Relaxed structures: R-3m BaNiF6(10-10) on P41212 SiO2(001)

1 cell of BaNiF6(10-10) on 2 of SiO2(001), with [0001] along [110]; the film is strained by +1.3% and −3.3% in the plane and +1.6% along its normal. The learned potential PET-MAD placed the film on the substrate, for up to three pairs of terminations. DFT then relaxed up to 6 Å on each side of the interface, with the rest of the substrate held and the rest of the film rigid, and the same atoms of each slab alone.

The strained slab of R-3m BaNiF6(10-10) alone (9 Ba, 54 F and 9 Ni atoms), relaxed in r2SCAN+rVV10:
72
Lattice="4.9536 4.9536 0 -4.9536 4.9536 0 0 0 33.6" pbc="T T F"
F -1.417 1.466 6.853
F -0.779 3.903 7.389
F 0.906 2.195 7.702
Ni -0.763 2.358 8.23
Ba 1.704 4.786 8.379
F -2.472 2.534 8.787
F -2.099 5.718 9.03
F -0.707 0.774 9.087
F -1.494 8.137 9.489
F -0.149 3.229 9.686
F 0.205 6.429 9.745
Ba -3.894 4.153 10.404
Ni -1.436 6.602 10.39
F -3.086 6.803 11.009
F 1.957 4.934 11.137
F -1.372 5.076 11.282
F 2.54 7.332 11.794
F -0.729 7.478 11.777
F -0.658 0.684 11.871
Ba 0.17 3.268 12.527
Ni 2.668 5.736 12.558
F -3.846 4.144 13.249
F 2.799 4.136 13.291
F 1.038 5.827 13.267
F -3.252 6.528 13.938
F -1.563 1.571 13.98
F -1.493 4.837 13.964
Ni -3.117 4.919 14.678
Ba -0.64 7.394 14.678
F -2.981 3.311 15.416
F 0.282 3.318 15.375
F -4.741 5.001 15.392
F 2.635 4.012 16.089
F -2.389 5.699 16.106
F 0.875 5.702 16.064
Ba -1.466 1.615 16.803
Ni 1.011 4.093 16.803
F 1.148 2.485 17.542
F -0.613 4.175 17.517
F -0.543 7.446 17.5
F -3.144 3.186 18.214
F 1.739 4.874 18.231
F 0.05 9.83 18.189
Ba -2.291 5.743 18.929
Ni 0.186 8.221 18.928
F -1.369 1.667 19.625
F -1.439 8.303 19.643
F 0.322 6.613 19.667
F 0.984 2.361 20.34
F -0.776 4.051 20.314
F -4.04 4.048 20.356
Ni -0.646 2.453 21.054
Ba 1.857 4.92 21.062
F -2.277 2.55 21.749
F -0.52 0.86 21.835
F -2.189 5.654 21.835
F -1.555 8.056 22.326
F 0.07 3.265 22.471
F 0.167 6.323 22.631
Ba -4.006 4.032 23.199
Ni -1.494 6.534 23.229
F -3.141 6.717 23.855
F 2.202 4.945 23.95
F -1.459 5.008 24.147
F -2.251 2.446 24.566
F -0.836 7.425 24.598
F -0.457 0.684 24.883
Ba 0.309 3.397 25.229
Ni 2.783 5.817 25.422
F 1.104 5.968 25.933
F 2.803 4.277 26.271
F -1.542 1.759 26.809

The interface (9 Ba, 54 F, 9 Ni, 44 O and 22 Si atoms), relaxed in r2SCAN+rVV10:
138
Lattice="4.9536 4.9536 0 -4.9536 4.9536 0 0 0 51.84" pbc="T T F"
O -0.788 1.311 6.561
O -0.788 6.264 6.561
Si 0.475 0.944 7.306
Si 0.475 5.897 7.306
O -3.851 4.433 7.473
O 1.103 4.433 7.473
O 1.343 1.916 8.242
O 1.343 6.87 8.242
Si -3.424 3.457 8.692
Si 1.529 3.457 8.692
O -1.89 3.669 9.129
O 3.064 3.669 9.129
O 0.587 3.775 9.971
O 0.587 8.728 9.971
Si -0.954 3.99 10.404
Si -0.954 8.944 10.404
O -1.163 5.53 10.842
O 3.791 5.529 10.842
O -1.302 3.046 11.662
O -1.302 7.999 11.662
Si -1.513 1.513 12.112
Si -1.513 6.466 12.112
O -3.046 6.256 12.562
O 1.908 6.256 12.562
O -0.569 1.174 13.376
O -0.569 6.128 13.376
Si 0.964 0.964 13.826
Si 0.964 5.918 13.826
O -3.779 4.385 14.276
O 1.174 4.385 14.276
O 1.302 1.908 15.09
O 1.303 6.862 15.09
Si -3.441 3.441 15.54
Si 1.513 3.441 15.54
O -1.908 3.651 15.99
O 3.046 3.651 15.99
O 0.569 3.779 16.804
O 0.569 8.733 16.804
Si -0.964 3.989 17.253
Si 3.989 3.989 17.253
O -1.174 5.523 17.703
O 3.779 5.523 17.703
O -1.302 3.046 18.517
O -1.302 7.999 18.517
Si -1.513 1.513 18.967
Si -1.513 6.466 18.967
O 1.88 6.27 19.297
O -3.026 6.244 19.507
O -0.601 1.139 20.227
O -0.537 6.149 20.23
Si 1.019 5.931 20.612
Si 0.919 0.97 20.743
O 1.261 4.389 21.025
O -3.842 4.409 21.252
O 1.515 6.861 21.832
O 1.109 1.969 21.993
Si 1.513 3.49 22.345
Si 1.508 8.354 22.451
O 3.049 3.501 22.79
O -1.97 3.823 22.972
O 0.589 4.107 23.54
O 0.509 8.359 23.702
O -1.015 6.189 23.817
Si -0.904 4.609 23.852
Si -1.007 7.837 24.015
F -1.532 1.556 25.089
F -1.113 4.177 25.427
O -1.509 8.272 25.433
F 0.771 2.398 25.787
Ni -0.851 2.424 26.461
Ba 1.856 4.765 26.723
F -2.529 2.558 27.108
F -0.622 0.903 27.331
F -2.257 5.822 27.44
F -0.211 3.37 27.826
F 0.111 6.413 28.091
F -1.554 8.198 28.167
Ba -3.953 4.099 28.81
Ni -1.488 6.565 28.84
F 1.91 4.975 29.523
F -3.117 6.733 29.538
F -1.416 4.957 29.583
F -0.683 0.693 30.219
F 2.532 7.346 30.176
F -0.701 7.302 30.262
Ba 0.16 3.283 30.94
Ni 2.653 5.748 30.939
F -3.853 4.154 31.629
F 1.031 5.837 31.647
F 2.792 4.146 31.671
F -1.5 4.848 32.344
F -3.26 6.538 32.319
F -1.571 1.581 32.36
Ni -3.124 4.929 33.058
Ba -0.647 7.404 33.058
F -2.988 3.321 33.796
F 0.275 3.328 33.755
F -4.748 5.011 33.772
F 0.868 5.712 34.444
F 2.628 4.022 34.469
F -2.396 5.71 34.486
Ba -1.473 1.625 35.183
Ni 1.004 4.104 35.183
F 1.14 2.495 35.922
F -0.62 4.185 35.897
F -0.551 7.456 35.88
F -3.151 3.196 36.594
F 1.732 4.884 36.611
F 0.043 9.84 36.569
Ba -2.299 5.753 37.309
Ni 0.179 8.232 37.308
F -1.376 1.677 38.005
F 0.315 6.623 38.047
F -1.446 8.313 38.023
F 0.977 2.371 38.72
F -4.047 4.058 38.736
F -0.783 4.061 38.694
Ni -0.653 2.463 39.434
Ba 1.85 4.93 39.442
F -2.284 2.561 40.129
F -0.527 0.87 40.215
F -2.196 5.664 40.215
F -1.562 8.067 40.706
F 0.063 3.275 40.851
F 0.16 6.333 41.01
Ba -4.013 4.042 41.579
Ni -1.501 6.544 41.609
F -3.149 6.727 42.235
F 2.195 4.955 42.33
F -1.466 5.018 42.527
F -2.258 2.456 42.946
F -0.843 7.435 42.978
F -0.464 0.694 43.263
Ba 0.302 3.407 43.609
Ni 2.775 5.827 43.802
F 1.097 5.978 44.313
F 2.796 4.287 44.651
F -1.549 1.769 45.189
